Relaxed crystal structures

YPt2B (P6222), relaxed in r2SCAN:
{"group": "P6_222", "cell": {"a": 5.321, "c": 7.965}, "sites": [["Y", "3c", 0.5, 0, 0], ["Pt", "6i", 0.1525, 0.305, 0], ["B", "3d", 0.5, 0, 0.5]]}

ScRhPt2 (P4/mmm), relaxed in r2SCAN:
{"group": "P4/mmm", "cell": {"a": 3.925, "c": 3.997}, "sites": [["Sc", "1a", 0, 0, 0], ["Rh", "1c", 0.5, 0.5, 0], ["Pt", "2e", 0, 0.5, 0.5]]}

WMoPt2 (Pmm2), relaxed in r2SCAN:
{"group": "Pmm2", "cell": {"a": 2.734, "b": 4.481, "c": 4.957}, "sites": [["Mo", "1a", 0, 0, 0.17], ["W", "1b", 0, 0.5, 0.845], ["Pt", "1c", 0.5, 0, 0.6694], ["Pt", "1d", 0.5, 0.5, 0.3433]]}

TaRhPt2 (Cmcm), relaxed in r2SCAN:
{"group": "Cmcm", "cell": {"a": 5.542, "b": 9.775, "c": 4.48}, "sites": [["Ta", "4c", 0, 0.3288, 0.25], ["Rh", "4c", 0, 0.8328, 0.25], ["Pt", "8g", 0.2495, 0.0832, 0.25]]}

CeRhPt2 (P4/mmm), relaxed in r2SCAN:
{"group": "P4/mmm", "cell": {"a": 4.034, "c": 4.249}, "sites": [["Ce", "1a", 0, 0, 0], ["Rh", "1c", 0.5, 0.5, 0], ["Pt", "2e", 0, 0.5, 0.5]]}

CeIrPt2 (P4/mmm), relaxed in r2SCAN:
{"group": "P4/mmm", "cell": {"a": 4.08, "c": 4.179}, "sites": [["Ce", "1a", 0, 0, 0], ["Ir", "1c", 0.5, 0.5, 0], ["Pt", "2e", 0, 0.5, 0.5]]}

YRhPt2 (P4/mmm), relaxed in r2SCAN:
{"group": "P4/mmm", "cell": {"a": 4.037, "c": 4.129}, "sites": [["Y", "1a", 0, 0, 0], ["Rh", "1c", 0.5, 0.5, 0], ["Pt", "2e", 0, 0.5, 0.5]]}

CeRhPt2 (P3121), relaxed in r2SCAN:
{"group": "P3_121", "cell": {"a": 5.812, "c": 7.107}, "sites": [["Ce", "3a", 0.3202, 0, "1/3"], ["Rh", "3a", 0.8323, 0, "1/3"], ["Pt", "6c", 0.3371, 0.5042, 0.332]]}

CeRhPt2 (P-3m1), relaxed in r2SCAN:
{"group": "P-3m1", "cell": {"a": 5.811, "c": 7.104}, "sites": [["Ce", "1a", 0, 0, 0], ["Rh", "3e", 0.5, 0, 0], ["Ce", "2d", "1/3", "2/3", 0.3165], ["Pt", "6i", 0.8316, 0.1684, 0.3337]]}

CePt2B (P6222), relaxed in r2SCAN:
{"group": "P6_222", "cell": {"a": 5.481, "c": 7.972}, "sites": [["Ce", "3c", 0.5, 0, 0], ["Pt", "6i", 0.1533, 0.3066, 0], ["B", "3d", 0.5, 0, 0.5]]}
